Relaxed crystal structures

Ga2BiAs (I-42d), relaxed in r2SCAN:
{"group": "I-42d", "cell": {"a": 6.018, "c": 11.922}, "sites": [["Ga", "8d", 0.285, 0.25, 0.125], ["Bi", "4a", 0, 0, 0], ["As", "4b", 0, 0, 0.5]]}
